Relaxed structures from a DFT study of these cases:
- a (111) superlattice of perovskite SrTiO3 and LaScO3; 3 and 1 cation planes in turn, stress-free
- perovskite LaScO3; stress-free

They can include metastable forms, forms that only their symmetry keeps from distorting, and reference structures, such as a clean host or a free molecule. Many lattices were held, and may come from another functional. Learned potentials proposed many of the starting structures, and made any amorphous part.

A crystal, started in the perovskite structure (2 La, 24 O, 2 Sc, 6 Sr and 6 Ti atoms), relaxed in PBEsol with the lattice free:
40
Lattice="3.9369 -3.9387 -0.0031 3.9183 3.9264 7.8328 -3.9277 -3.9234 7.836" pbc="T T T"
O 2.186 -2.25 0.075
Ti 1.969 -2.015 1.943
O 1.836 -3.879 2.206
O 3.98 -2.09 2.165
Sr 3.875 -0.101 3.889
Sr -0.03 -0.04 3.927
O -1.651 -2.156 4.005
O 1.82 -1.764 3.953
O 1.904 -3.929 5.733
O 3.942 -2.075 5.68
Ti 1.949 -2.025 5.847
Ti -1.928 -2.019 5.852
Ti 1.937 1.94 5.864
O 0.07 -1.851 6.104
O 2.117 -0.006 6.122
O -1.774 -3.865 6.159
O 3.873 2.021 6.16
Sr -3.828 -3.894 7.836
O 5.586 -1.722 7.775
Sr 0.035 0 7.813
La 3.95 0.032 7.778
O 1.814 -5.706 7.876
Sr 0.082 -3.87 7.872
O 2.201 -2.161 7.852
O 2.243 -0.075 9.498
O 4.019 2.085 9.522
O -1.8 -3.909 9.635
O 0.028 -1.806 9.631
Ti -1.988 -2.01 9.756
Ti 1.976 -1.98 9.778
Sc 1.98 1.949 9.806
O 1.874 -3.942 10.045
O 3.888 -2.224 10.12
La 3.806 -4.045 11.722
O 1.721 -1.638 11.693
O -1.71 -2.128 11.761
Sr 3.924 -0.091 11.773
O 1.905 -4.005 13.421
O 4.035 -2.159 13.44
Sc 1.992 -1.965 13.714

A crystal, started in the perovskite structure (2 La, 24 O, 2 Sc, 6 Sr and 6 Ti atoms), relaxed in r2SCAN+rVV10 with the lattice free:
40
Lattice="3.949 -3.9549 -0.0025 3.9185 3.9293 7.8397 -3.935 -3.9358 7.8513" pbc="T T T"
O 2.219 -2.211 0.082
Ti 1.983 -2.021 1.945
O 1.891 -3.889 2.192
O 3.996 -2.069 2.174
Sr 3.909 -0.078 3.896
Sr -0.005 -0.022 3.936
O -1.683 -2.165 4.012
O 1.824 -1.794 3.962
O 3.953 -1.998 5.698
O 1.989 -3.942 5.752
Ti -1.94 -2.017 5.868
Ti 1.952 -2.033 5.852
Ti 1.946 1.939 5.868
O -1.887 -3.878 6.138
O 0.063 -1.944 6.109
O 2.028 -0.016 6.112
O 3.878 1.913 6.174
O 5.621 -1.742 7.783
Sr 0.007 -0.026 7.821
La 3.919 -0.022 7.797
O 1.825 -5.743 7.889
Sr -3.869 -3.935 7.853
Sr 0.048 -3.924 7.871
O 2.212 -2.151 7.86
O 2.183 -0.086 9.537
O 4.026 2.036 9.546
O 0.021 -1.858 9.64
O -1.836 -3.925 9.671
Ti -1.993 -2.022 9.775
Ti 1.967 -2.002 9.791
Sc 1.981 1.953 9.817
O 1.913 -3.962 10.039
O 3.891 -2.188 10.115
La 3.861 -4.03 11.736
O 1.71 -1.698 11.709
O -1.721 -2.132 11.781
Sr 3.946 -0.07 11.781
O 2.018 -4.031 13.462
O 4.037 -2.07 13.468
Sc 1.991 -1.985 13.739

A crystal, started in the perovskite structure (2 La, 24 O, 2 Sc, 6 Sr and 6 Ti atoms), relaxed in LDA with the lattice free:
40
Lattice="3.9039 -3.9054 -0.0032 3.8788 3.8867 7.7578 -3.8908 -3.8859 7.7634" pbc="T T T"
O 2.165 -2.241 0.073
Ti 1.961 -1.988 1.936
O 3.94 -2.078 2.146
O 1.812 -3.848 2.185
O 1.798 -1.746 3.91
Sr 3.84 -0.102 3.855
Sr -0.036 -0.045 3.887
O -1.642 -2.147 3.964
O 3.902 -2.077 5.616
O 1.877 -3.9 5.671
Ti -1.903 -1.988 5.809
Ti 1.941 -2.002 5.8
Ti 1.919 1.919 5.809
O 0.065 -1.827 6.046
O -1.754 -3.831 6.106
O 2.107 -0.014 6.061
O 3.835 2.015 6.095
O 5.532 -1.722 7.698
Sr 0.042 0.004 7.744
La 3.931 0.044 7.719
O 1.796 -5.651 7.798
Sr -3.782 -3.848 7.768
Sr 0.084 -3.834 7.798
O 2.178 -2.153 7.771
O 2.208 -0.079 9.406
O 3.976 2.061 9.423
O -1.782 -3.878 9.538
O 0.023 -1.797 9.535
Ti -1.961 -1.984 9.673
Ti 1.959 -1.965 9.687
Sc 1.961 1.931 9.715
O 1.857 -3.913 9.951
O 3.85 -2.204 10.016
La 3.788 -4.001 11.626
O -1.695 -2.115 11.645
O 1.708 -1.635 11.582
Sr 3.887 -0.092 11.667
O 1.87 -3.973 13.295
O 3.994 -2.152 13.313
Sc 1.977 -1.948 13.59
